Relaxed surfaces of BaNi3O7 (R-3)

Miller indices refer to the conventional cell with roughly a = 7.4 Å, c = 18.4 Å. A slab's termination, or an adsorbate's site, needn't be the most stable one. Unless it was free, the lattice is the bulk crystal's, which may come from another functional.

A (0001) slab (4 Ba, 12 Ni and 28 O atoms), relaxed in r2SCAN:
44
Lattice="7.4012 0 0 -3.7006 6.4096 0 0 0 27.3036" pbc="T T F"
Ba 0 0 8.129
O -0.586 1.72 9.643
O 2.505 5.042 9.643
O -1.918 6.058 9.643
O 4.26 0.616 9.678
O 2.104 2.412 9.678
O 4.737 3.382 9.678
O 0 4.273 9.697
Ni 2.643 0.925 10.649
Ni 5.279 1.826 10.649
Ni 0.532 2.747 10.64
Ni 3.18 3.658 10.649
Ni -1.587 4.575 10.64
Ni 1.055 5.497 10.64
O 5.623 0.343 11.646
O 1.186 1.368 11.646
O 3.701 2.137 11.58
O -1.038 3.035 11.62
O 1.591 3.993 11.62
O 4.292 4.698 11.646
O -0.553 5.791 11.62
Ba 0 0 13.387
Ba 0 4.273 13.917
O 5.81 0.28 15.684
O 1.038 1.238 15.684
O 3.701 2.137 15.724
O -1.186 2.905 15.657
O 1.778 3.93 15.657
O 4.254 4.892 15.684
O -0.592 5.984 15.657
Ni 4.221 0.615 16.655
Ni -0.532 1.526 16.663
Ni 2.122 2.447 16.655
Ni 4.758 3.348 16.655
Ni 2.645 5.186 16.663
Ni -2.113 6.108 16.663
O 0 0 17.606
O 2.664 0.892 17.626
O 5.297 1.861 17.626
O 3.141 3.657 17.626
O 0.586 2.554 17.66
O -1.782 4.625 17.66
O 1.196 5.641 17.66
Ba 0 4.273 19.175

A (0001) slab with OH added as an adsorbate (4 Ba, 1 H, 12 Ni and 29 O atoms, net moment 1 μB), relaxed in r2SCAN with the first 22 atoms held:
46
Lattice="7.4012 0 0 -3.7006 6.4096 0 0 0 27.3036" pbc="T T F"
Ba 0 0 6.879
O 4.26 0.616 8.428
O -0.586 1.72 8.393
O 2.104 2.412 8.428
O 4.737 3.382 8.428
O 0 4.273 8.447
O 2.505 5.042 8.393
O -1.918 6.058 8.393
Ni 2.643 0.925 9.399
Ni 5.279 1.826 9.399
Ni 0.532 2.747 9.39
Ni 3.18 3.658 9.399
Ni -1.587 4.575 9.39
Ni 1.055 5.497 9.39
O 3.701 2.137 10.33
O 5.623 0.343 10.396
O 1.186 1.368 10.396
O -1.038 3.035 10.37
O 1.591 3.993 10.37
O 4.292 4.698 10.396
O -0.553 5.791 10.37
Ba 0 0 12.137
Ba 0.001 4.272 12.657
O 5.808 0.276 14.432
O 1.036 1.242 14.431
O -1.191 2.897 14.394
O 1.786 3.929 14.397
O 4.257 4.891 14.431
O -0.593 5.991 14.396
O 3.701 2.135 14.482
Ni 4.221 0.605 15.406
Ni -0.527 1.536 15.412
Ni 2.114 2.451 15.406
Ni 4.766 3.352 15.405
Ni 2.636 5.184 15.414
Ni -2.106 6.098 15.411
O 0.002 0 16.349
O 2.659 0.892 16.368
O 5.298 1.857 16.368
O 0.578 2.577 16.39
O 3.145 3.659 16.369
O -1.756 4.619 16.388
O 1.186 5.628 16.399
Ba 0.007 4.279 18.22
O 0.136 4.379 20.668
H 0.187 4.418 21.626

A (0001) slab (4 Ba, 12 Ni and 28 O atoms), relaxed in HSE06+D4 with the first 22 atoms held:
44
Lattice="7.4012 0 0 -3.7006 6.4096 0 0 0 27.3036" pbc="T T F"
Ba 0 0 6.879
O 4.26 0.616 8.428
O -0.586 1.72 8.393
O 2.104 2.412 8.428
O 4.737 3.382 8.428
O 0 4.273 8.447
O 2.505 5.042 8.393
O -1.918 6.058 8.393
Ni 2.643 0.925 9.399
Ni 5.279 1.826 9.399
Ni 0.532 2.747 9.39
Ni 3.18 3.658 9.399
Ni -1.587 4.575 9.39
Ni 1.055 5.497 9.39
O 3.701 2.137 10.33
O 5.623 0.343 10.396
O 1.186 1.368 10.396
O -1.038 3.035 10.37
O 1.591 3.993 10.37
O 4.292 4.698 10.396
O -0.553 5.791 10.37
Ba 0 0 12.137
Ba 0 4.273 12.631
O 5.811 0.275 14.385
O 1.033 1.24 14.385
O 3.701 2.137 14.421
O -1.19 2.899 14.359
O 1.785 3.93 14.359
O 4.258 4.895 14.385
O -0.595 5.99 14.359
Ni 4.22 0.616 15.337
Ni -0.532 1.524 15.349
Ni 2.124 2.447 15.337
Ni 4.758 3.347 15.337
Ni 2.647 5.187 15.349
Ni -2.115 6.108 15.349
O 0 0 16.278
O 2.669 0.884 16.293
O 5.301 1.869 16.293
O 0.589 2.549 16.327
O 3.132 3.656 16.293
O -1.787 4.625 16.327
O 1.198 5.645 16.327
Ba 0 4.273 17.824
